Relaxed structures: P63/mmc Er(0001) on Im-3m W(100)

9 cells of Er(0001) on 10 of W(100), with [1-100] along [001]; the film is strained by +2.2% and −1.6% in the plane and −0.2% along its normal. The learned potential PET-MAD placed the film on the substrate, for up to three pairs of terminations. DFT then relaxed up to 6 Å on each side of the interface, with the rest of the substrate held and the rest of the film rigid, and the same atoms of each slab alone.

The interface (Er45W80), relaxed in r2SCAN+rVV10:
125
Lattice="-6.3177 0 0 -3.1589 -15.7942 0 0 0 38.4" pbc="T T F"
W -7.891 -14.215 6.899
W -4.732 -14.215 6.899
W -7.891 -11.057 6.899
W -4.732 -11.057 6.899
W -7.891 -7.898 6.899
W -4.732 -7.898 6.899
W -4.732 -4.739 6.899
W -1.573 -4.739 6.899
W -4.732 -1.58 6.899
W -1.573 -1.58 6.899
W -6.315 -12.635 8.294
W -3.156 -12.635 8.294
W -6.315 -9.476 8.294
W -3.156 -9.476 8.294
W -6.315 -6.317 8.294
W -3.156 -6.317 8.294
W -6.315 -3.158 8.294
W -3.156 -3.158 8.294
W -6.315 0.001 8.294
W -3.156 0.001 8.294
W -7.897 -14.215 9.945
W -4.738 -14.215 9.945
W -7.897 -11.056 9.945
W -4.738 -11.056 9.945
W -4.738 -7.897 9.945
W -1.579 -7.897 9.945
W -4.738 -4.738 9.945
W -1.579 -4.738 9.945
W -4.738 -1.579 9.945
W -1.579 -1.579 9.945
W -6.318 -12.635 11.488
W -3.159 -12.635 11.488
W -6.318 -9.477 11.488
W -3.159 -9.477 11.488
W -6.318 -6.318 11.488
W -3.159 -6.318 11.488
W -6.318 -3.159 11.488
W -3.159 -3.159 11.488
W -3.159 0 11.488
W 0 0 11.488
W -7.897 -14.21 13.085
W -4.739 -14.21 13.087
W -7.896 -11.055 13.091
W -4.737 -11.055 13.091
W -7.895 -7.897 13.091
W -4.738 -7.898 13.091
W -4.738 -4.742 13.085
W -1.58 -4.742 13.087
W -4.74 -1.579 13.077
W -1.58 -1.579 13.081
W -6.319 -15.791 14.626
W -6.317 -12.635 14.648
W -3.157 -12.636 14.647
W -6.316 -9.476 14.649
W -3.157 -9.476 14.649
W -6.316 -6.317 14.647
W -3.158 -6.317 14.648
W -6.319 -3.158 14.631
W -3.159 -3.161 14.626
W -0.002 0 14.631
W -4.74 -1.579 16.205
W -7.898 -14.237 16.253
W -4.736 -14.22 16.262
W -7.893 -11.072 16.265
W -4.735 -11.055 16.264
W -7.893 -7.897 16.264
W -4.734 -7.88 16.266
W -4.739 -4.715 16.254
W -1.576 -4.732 16.262
W -1.584 -1.578 16.251
W -3.188 -3.122 17.722
W -3.191 -0.035 17.723
W -6.329 -12.675 17.768
W -3.14 -12.685 17.757
W -6.309 -9.473 17.756
W -3.15 -9.478 17.757
W -6.297 -6.266 17.757
W -3.17 -6.275 17.769
W -6.307 -3.067 17.751
W -6.31 -0.087 17.751
Er -4.736 -14.208 19.718
Er -4.725 -10.997 19.723
Er -7.884 -7.952 19.725
Er -1.575 -4.74 19.717
Er -7.887 -14.574 19.821
Er -7.886 -11.193 19.754
Er -4.724 -7.758 19.755
Er -4.724 -4.374 19.822
Er -1.804 -1.576 19.793
Er -5.948 -1.557 22.425
Er -6.117 -12.189 22.72
Er -2.961 -6.717 22.713
Er -5.97 -15.591 22.833
Er -2.953 -13.73 22.826
Er -2.981 -10.195 22.768
Er -6.138 -8.708 22.778
Er -6.114 -5.173 22.833
Er -2.812 -3.318 22.832
Er -8.111 -15.598 25.515
Er -4.952 -13.844 25.515
Er -8.111 -12.089 25.515
Er -4.952 -10.334 25.515
Er -1.793 -8.579 25.515
Er -4.952 -6.824 25.515
Er -1.793 -5.069 25.515
Er -4.952 -3.314 25.515
Er -1.793 -1.559 25.515
Er -6.04 -15.599 28.398
Er -2.881 -13.845 28.398
Er -6.04 -12.09 28.398
Er -2.881 -10.335 28.398
Er -6.04 -8.58 28.398
Er -2.881 -6.825 28.398
Er -6.04 -5.07 28.398
Er -2.881 -3.315 28.398
Er -6.04 -1.56 28.398
Er -8.103 -15.611 31.164
Er -4.944 -13.856 31.164
Er -8.103 -12.101 31.164
Er -4.944 -10.346 31.164
Er -1.786 -8.591 31.164
Er -4.944 -6.836 31.164
Er -1.786 -5.081 31.164
Er -4.944 -3.326 31.164
Er -1.786 -1.571 31.164

The strained slab of P63/mmc Er(0001) alone (Er45), relaxed in r2SCAN+rVV10:
45
Lattice="-6.3177 0 0 -3.1589 -15.7942 0 0 0 25.6" pbc="T T F"
Er -8.119 -15.584 7.344
Er -4.961 -13.829 7.344
Er -8.12 -12.074 7.342
Er -4.961 -10.319 7.343
Er -1.802 -8.564 7.345
Er -4.96 -6.809 7.345
Er -1.803 -5.054 7.341
Er -4.961 -3.299 7.343
Er -1.802 -1.544 7.344
Er -6.085 -15.581 10.044
Er -2.926 -13.826 10.043
Er -6.086 -12.072 10.043
Er -2.926 -10.317 10.043
Er -6.085 -8.562 10.044
Er -2.926 -6.806 10.043
Er -6.085 -5.052 10.043
Er -2.927 -3.297 10.042
Er -6.085 -1.542 10.043
Er -8.147 -15.581 12.812
Er -4.988 -13.826 12.812
Er -8.147 -12.071 12.812
Er -4.988 -10.316 12.812
Er -1.829 -8.561 12.812
Er -4.988 -6.806 12.812
Er -1.829 -5.051 12.812
Er -4.988 -3.296 12.812
Er -1.829 -1.541 12.812
Er -6.076 -15.582 15.695
Er -2.917 -13.827 15.695
Er -6.076 -12.072 15.695
Er -2.917 -10.317 15.695
Er -6.076 -8.562 15.695
Er -2.917 -6.807 15.695
Er -6.076 -5.052 15.695
Er -2.917 -3.297 15.695
Er -6.076 -1.542 15.695
Er -8.139 -15.593 18.46
Er -4.981 -13.838 18.46
Er -8.139 -12.083 18.46
Er -4.981 -10.328 18.46
Er -1.822 -8.573 18.46
Er -4.981 -6.818 18.46
Er -1.822 -5.064 18.46
Er -4.981 -3.309 18.46
Er -1.822 -1.554 18.46
